Relaxed crystal structures

Co5Al6 (Immm), relaxed in PBEsol:
{"group": "Immm", "cell": {"a": 4.001, "b": 5.556, "c": 11.98}, "sites": [["Co", "2a", 0, 0, 0], ["Co", "4i", 0, 0, 0.3269], ["Co", "4j", 0.5, 0, 0.1623], ["Al", "4h", 0, 0.2366, 0.5], ["Al", "8l", 0, 0.2569, 0.1632]]}

Pd13Al2 (P-1), relaxed in r2SCAN:
{"group": "P-1", "cell": {"a": 6.007, "b": 6.242, "c": 6.751, "alpha": 68.03, "beta": 70.16, "gamma": 83.76}, "sites": [["Pd", "1a", 0, 0, 0], ["Pd", "2i", 0.0667, 0.7306, 0.4004], ["Pd", "2i", 0.187, 0.2178, 0.1869], ["Pd", "2i", 0.2669, 0.9358, 0.5931], ["Pd", "2i", 0.3181, 0.6637, 0.996], ["Pd", "2i", 0.4042, 0.402, 0.3943], ["Pd", "2i", 0.4623, 0.1366, 0.8017], ["Al", "2i", 0.1449, 0.4662, 0.7805]]}

Pd13Al2 (C2/m), relaxed in r2SCAN:
{"group": "C2/m", "cell": {"a": 4.764, "b": 8.296, "c": 11.266, "beta": 97.78}, "sites": [["Pd", "2a", 0, 0, 0], ["Pd", "4g", 0, 0.3371, 0], ["Pd", "8j", 0.4007, 0.3337, 0.1985], ["Pd", "4i", 0.7959, 0, 0.3972], ["Pd", "8j", 0.8013, 0.3352, 0.3968], ["Al", "4i", 0.4031, 0, 0.2025]]}

Pd13Al2 (P-1), relaxed in PBEsol:
{"group": "P-1", "cell": {"a": 6.006, "b": 6.164, "c": 6.707, "alpha": 68, "beta": 69.72, "gamma": 83.91}, "sites": [["Pd", "1a", 0, 0, 0], ["Pd", "2i", 0.067, 0.7321, 0.4003], ["Pd", "2i", 0.1889, 0.2151, 0.1888], ["Pd", "2i", 0.2671, 0.9347, 0.5951], ["Pd", "2i", 0.3212, 0.6646, 0.9972], ["Pd", "2i", 0.4032, 0.4017, 0.3947], ["Pd", "2i", 0.4631, 0.135, 0.8014], ["Al", "2i", 0.1448, 0.4657, 0.7808]]}

Pd13Al2 (C2/m), relaxed in PBEsol:
{"group": "C2/m", "cell": {"a": 4.725, "b": 8.226, "c": 11.206, "beta": 97.78}, "sites": [["Pd", "2a", 0, 0, 0], ["Pd", "4g", 0, 0.3361, 0], ["Pd", "8j", 0.4004, 0.3338, 0.1988], ["Pd", "4i", 0.7964, 0, 0.3976], ["Pd", "8j", 0.8009, 0.3348, 0.3974], ["Al", "4i", 0.4026, 0, 0.2024]]}

Pd13Al2 (C2/m), relaxed in r2SCAN:
{"group": "C2/m", "cell": {"a": 19.407, "b": 3.909, "c": 6.123, "beta": 108.23}, "sites": [["Pd", "2a", 0, 0, 0], ["Pd", "4i", 0.0681, 0, 0.6606], ["Pd", "4i", 0.1995, 0, 0.0085], ["Pd", "4i", 0.2659, 0, 0.6631], ["Pd", "4i", 0.3344, 0, 0.3418], ["Pd", "4i", 0.3989, 0, -0.0074], ["Pd", "4i", 0.4654, 0, 0.6681], ["Al", "4i", 0.1334, 0, 0.3344]]}

NiRh3 (I4/mmm), relaxed in PBEsol:
{"group": "I4/mmm", "cell": {"a": 3.709, "c": 7.45}, "sites": [["Ni", "2a", 0, 0, 0], ["Rh", "2b", 0, 0, 0.5], ["Rh", "4d", 0, 0.5, 0.25]]}
